Relaxed structures: F-43m ZnSe(111)A on R-3m Sr2NBr(0001)

4 cells of ZnSe(111)A on 4 of Sr2NBr(0001), with [1-10] along [1-210]; the film is strained by −1.7% and −1.7% in the plane and +1.2% along its normal. The learned potential PET-MAD placed the film on the substrate, for up to three pairs of terminations. DFT then relaxed up to 6 Å on each side of the interface, with the rest of the substrate held and the rest of the film rigid, and the same atoms of each slab alone.

The interface (12 Br, 12 N, 28 Se, 24 Sr and 28 Zn atoms), relaxed in r2SCAN+rVV10:
104
Lattice="-7.8461 0 0 3.9231 -6.7949 0 0 0 60.48" pbc="T T F"
Br 1.913 -5.689 7.85
Br -0.048 -2.291 7.85
Sr 1.904 -3.432 9.941
Sr -0.058 -0.034 9.941
Sr 0.046 -6.772 10.028
Sr -1.915 -3.374 10.028
N -3.909 -4.522 11.311
N -5.87 -1.125 11.311
N -0.018 -4.538 11.36
N -1.979 -1.141 11.36
Sr -1.977 -5.674 12.639
Sr -3.938 -2.276 12.639
Sr 1.977 -5.654 12.659
Sr 0.015 -2.256 12.659
Br -1.961 -3.397 14.959
Br 1.962 -3.397 14.959
Br -3.923 0 14.959
Br 0 0 14.959
Sr -3.923 -4.53 17.268
Sr 0 -4.53 17.268
Sr -5.885 -1.133 17.268
Sr -1.961 -1.133 17.268
N -1.961 -5.662 18.601
N 1.962 -5.662 18.601
N -3.923 -2.265 18.601
N 0 -2.265 18.601
Sr -1.961 -3.397 19.933
Sr 1.962 -3.397 19.933
Sr -3.923 0 19.933
Sr 0 0 19.933
Br -3.923 -4.53 22.242
Br 0 -4.53 22.242
Br -5.885 -1.133 22.242
Br -1.961 -1.133 22.242
Sr -1.953 -5.663 24.543
Sr 1.952 -5.66 24.548
Sr 0.004 -2.284 24.549
Sr -3.927 -2.273 24.559
N -5.879 -3.401 25.892
N -1.966 -3.389 25.866
N -3.91 -0.018 25.866
N -0.014 -0.014 25.86
Sr -3.909 -4.576 27.202
Sr -0.018 -4.549 27.245
Sr -5.909 -1.103 27.202
Sr -1.938 -1.129 27.179
Se -1.975 -5.669 29.317
Br 1.964 -5.681 29.488
Br 0.02 -2.277 29.488
Zn -1.91 -5.685 31.582
Zn 1.923 -5.663 31.904
Zn 0.026 -2.376 31.902
Zn -3.96 -2.345 32.465
Se -3.886 -4.667 32.746
Se -1.931 -1.168 32.726
Se -5.932 -1.113 32.738
Se -0.044 -4.607 32.761
Zn -3.934 -4.599 35.187
Zn -0.01 -4.589 35.185
Zn -5.903 -1.188 35.183
Zn -1.964 -1.188 35.188
Se -1.972 -3.457 36.045
Se 1.951 -3.457 36.045
Se -3.934 -0.06 36.045
Se -0.011 -0.06 36.045
Zn -1.972 -3.457 38.486
Zn 1.951 -3.457 38.486
Zn -3.933 -0.059 38.486
Zn -0.01 -0.059 38.486
Se -1.972 -5.722 39.342
Se 1.951 -5.722 39.342
Se -3.934 -2.325 39.342
Se -0.011 -2.325 39.342
Zn -1.972 -5.722 41.783
Zn 1.951 -5.722 41.783
Zn -3.933 -2.324 41.783
Zn -0.01 -2.324 41.783
Se -3.934 -4.59 42.639
Se -0.011 -4.59 42.639
Se -5.895 -1.192 42.639
Se -1.972 -1.192 42.639
Zn -3.933 -4.589 45.08
Zn -0.01 -4.589 45.08
Zn -5.895 -1.192 45.08
Zn -1.972 -1.192 45.08
Se -1.972 -3.457 45.936
Se 1.951 -3.457 45.936
Se -3.934 -0.06 45.936
Se -0.011 -0.06 45.936
Zn -1.977 -3.45 48.372
Zn 1.947 -3.471 48.373
Zn -3.92 -0.043 48.373
Zn -0.034 -0.041 48.374
Se -1.976 -5.736 49.239
Se 1.944 -5.715 49.214
Se -3.956 -2.309 49.24
Se 0.002 -2.308 49.237
Zn -1.984 -5.252 51.61
Zn -3.542 -2.544 51.614
Zn -0.42 -2.545 51.611
Zn 1.942 -5.709 51.655
Se -3.984 -4.602 52.672
Se 0.02 -4.605 52.671
Se -1.981 -1.132 52.67

The strained slab of F-43m ZnSe(111)A alone (28 Se and 28 Zn atoms), relaxed in r2SCAN+rVV10:
56
Lattice="-7.8461 0 0 3.9231 -6.7949 0 0 0 35.84" pbc="T T F"
Se -1.975 -3.468 6.643
Zn -1.971 -5.482 8.178
Zn -3.719 -2.461 8.181
Zn -0.237 -2.462 8.188
Se -5.898 -1.205 8.759
Zn 1.957 -5.726 9.129
Se -3.904 -4.586 9.401
Se -0.032 -4.59 9.397
Se -1.976 -1.222 9.397
Zn -5.894 -1.202 11.467
Zn -3.935 -4.602 11.802
Zn -0.006 -4.602 11.8
Zn -1.97 -1.198 11.8
Se -1.971 -3.467 12.57
Se 1.952 -3.467 12.57
Se -3.933 -0.07 12.57
Se -0.01 -0.07 12.57
Zn -1.971 -3.467 15.011
Zn 1.952 -3.467 15.011
Zn -3.933 -0.07 15.011
Zn -0.009 -0.07 15.011
Se -1.971 -5.732 15.867
Se 1.952 -5.732 15.867
Se -3.933 -2.335 15.867
Se -0.01 -2.335 15.867
Zn -1.971 -5.732 18.308
Zn 1.952 -5.732 18.308
Zn -3.933 -2.334 18.308
Zn -0.009 -2.334 18.308
Se -3.933 -4.6 19.164
Se -0.01 -4.6 19.164
Se -5.894 -1.202 19.164
Se -1.971 -1.202 19.164
Zn -3.933 -4.599 21.605
Zn -0.009 -4.599 21.605
Zn -5.894 -1.202 21.605
Zn -1.971 -1.202 21.605
Se -1.971 -3.467 22.461
Se 1.952 -3.467 22.461
Se -3.933 -0.07 22.461
Se -0.01 -0.07 22.461
Zn -1.976 -3.461 24.897
Zn 1.948 -3.482 24.898
Zn -3.919 -0.053 24.898
Zn -0.033 -0.052 24.899
Se 1.945 -5.725 25.739
Se -1.975 -5.746 25.764
Se -3.955 -2.319 25.765
Se 0.002 -2.318 25.763
Zn -1.983 -5.262 28.135
Zn -3.542 -2.554 28.139
Zn -0.419 -2.556 28.136
Zn 1.942 -5.719 28.18
Se -3.983 -4.612 29.197
Se 0.021 -4.615 29.196
Se -1.98 -1.142 29.195

The interface (12 Br, 12 N, 28 Se, 24 Sr and 28 Zn atoms), relaxed in r2SCAN+rVV10:
104
Lattice="-7.8461 0 0 3.9231 -6.7949 0 0 0 60.48" pbc="T T F"
Br 1.913 -5.689 7.623
Br -0.048 -2.291 7.623
Sr 1.904 -3.432 9.715
Sr -0.058 -0.034 9.715
Sr 0.046 -6.772 9.801
Sr -1.915 -3.374 9.801
N -3.909 -4.522 11.085
N -0.018 -4.538 11.133
N -5.87 -1.125 11.085
N -1.979 -1.141 11.133
Sr -1.977 -5.674 12.413
Sr 1.977 -5.654 12.432
Sr -3.938 -2.276 12.413
Sr 0.015 -2.256 12.432
Br -1.961 -3.397 14.733
Br 1.962 -3.397 14.733
Br -3.923 0 14.733
Br 0 0 14.733
Sr -3.923 -4.53 17.042
Sr 0 -4.53 17.042
Sr -5.885 -1.133 17.042
Sr -1.961 -1.133 17.042
N -1.961 -5.662 18.374
N 1.962 -5.662 18.374
N -3.923 -2.265 18.374
N 0 -2.265 18.374
Sr -1.961 -3.397 19.707
Sr 1.962 -3.397 19.707
Sr -3.923 0 19.707
Sr 0 0 19.707
Br -3.923 -4.53 22.016
Br 0 -4.53 22.016
Br -5.885 -1.133 22.016
Br -1.961 -1.133 22.016
Sr -1.961 -5.663 24.315
Sr 1.956 -5.67 24.305
Sr -3.919 -2.263 24.315
Sr -0.009 -2.266 24.305
N -3.911 -6.787 25.628
N -5.871 -3.389 25.617
N -1.985 -3.41 25.632
N -3.946 -0.014 25.633
Sr 0.03 -4.512 26.949
Sr -3.955 -4.546 26.957
Sr -5.914 -1.155 26.957
Sr -1.935 -1.116 26.98
Br 1.938 -5.659 29.01
Br -0.013 -2.285 29.01
Zn 2.274 -5.645 31.786
Zn 0.166 -1.994 31.786
Zn -1.889 -5.613 31.907
Se -3.731 -4.188 31.887
Se -5.499 -1.125 31.888
Se -1.994 -1.144 32.036
Se 0.195 -4.411 32.114
Zn -3.708 -4.375 34.36
Zn -5.649 -1.013 34.361
Zn -1.749 -1.003 34.438
Zn 0.21 -4.402 34.557
Se -3.69 -6.653 35.262
Se 0.207 -6.684 35.324
Se -5.652 -3.257 35.299
Se -1.768 -3.264 35.324
Zn -3.71 -6.665 37.74
Zn 0.213 -6.665 37.74
Zn -5.672 -3.267 37.74
Zn -1.749 -3.267 37.74
Se -1.749 -5.533 38.595
Se 2.174 -5.533 38.595
Se -3.71 -2.135 38.595
Se 0.213 -2.135 38.595
Zn -1.749 -5.532 41.037
Zn 2.174 -5.532 41.037
Zn -3.71 -2.135 41.037
Zn 0.213 -2.135 41.037
Se -3.71 -4.4 41.892
Se 0.213 -4.4 41.892
Se -5.672 -1.003 41.892
Se -1.749 -1.003 41.892
Zn -3.71 -4.4 44.334
Zn 0.213 -4.4 44.334
Zn -5.672 -1.002 44.334
Zn -1.749 -1.002 44.334
Se -3.71 -6.665 45.189
Se 0.213 -6.665 45.189
Se -5.672 -3.268 45.189
Se -1.749 -3.268 45.189
Zn -3.71 -6.665 47.631
Zn 0.213 -6.665 47.631
Zn -5.672 -3.267 47.631
Zn -1.749 -3.267 47.631
Se -3.71 -2.135 48.224
Se -1.748 -5.532 48.555
Se 2.171 -5.531 48.557
Se 0.212 -2.136 48.554
Zn -3.725 -2.132 50.513
Zn -1.623 -5.455 51.057
Zn 2.037 -5.446 51.06
Zn 0.206 -2.278 51.056
Se -3.715 -4.32 51.822
Se -5.612 -1.039 51.818
Se -1.822 -1.032 51.815
Se 0.203 -4.393 52.135
Zn -3.708 -2.129 52.9

The strained slab of F-43m ZnSe(111)A alone (28 Se and 28 Zn atoms), relaxed in r2SCAN+rVV10:
56
Lattice="-7.8461 0 0 3.9231 -6.7949 0 0 0 34.56" pbc="T T F"
Zn -1.892 -5.609 6.775
Zn 2.326 -5.615 6.773
Zn 0.209 -1.965 6.777
Se -1.957 -1.118 6.847
Se 0.216 -4.399 6.899
Se -3.709 -4.156 6.851
Se -5.47 -1.117 6.85
Zn -3.708 -4.385 9.292
Zn -5.659 -1.006 9.293
Zn -1.76 -1.006 9.29
Zn 0.216 -4.397 9.379
Se -3.71 -6.663 10.17
Se 0.213 -6.67 10.199
Se -5.664 -3.262 10.2
Se -1.753 -3.262 10.199
Zn -3.708 -6.664 12.627
Zn 0.215 -6.664 12.627
Zn -5.67 -3.266 12.627
Zn -1.747 -3.266 12.627
Se -1.747 -5.532 13.483
Se 2.176 -5.532 13.483
Se -3.709 -2.134 13.483
Se 0.214 -2.134 13.483
Zn -1.747 -5.531 15.924
Zn 2.176 -5.531 15.924
Zn -3.708 -2.134 15.924
Zn 0.215 -2.134 15.924
Se -3.709 -4.399 16.78
Se 0.214 -4.399 16.78
Se -5.67 -1.002 16.78
Se -1.747 -1.002 16.78
Zn -3.708 -4.399 19.221
Zn 0.215 -4.399 19.221
Zn -5.67 -1.001 19.221
Zn -1.747 -1.001 19.221
Se -3.709 -6.664 20.077
Se 0.214 -6.664 20.077
Se -5.67 -3.267 20.077
Se -1.747 -3.267 20.077
Zn -3.708 -6.664 22.518
Zn 0.215 -6.664 22.518
Zn -5.67 -3.266 22.518
Zn -1.747 -3.266 22.518
Se -3.708 -2.134 23.112
Se -1.746 -5.532 23.443
Se 2.173 -5.53 23.445
Se 0.213 -2.135 23.442
Zn -3.724 -2.131 25.401
Zn -1.622 -5.454 25.945
Zn 2.039 -5.445 25.948
Zn 0.208 -2.277 25.944
Se -3.713 -4.319 26.709
Se -5.61 -1.038 26.705
Se -1.821 -1.032 26.703
Se 0.205 -4.392 27.023
Zn -3.707 -2.128 27.787
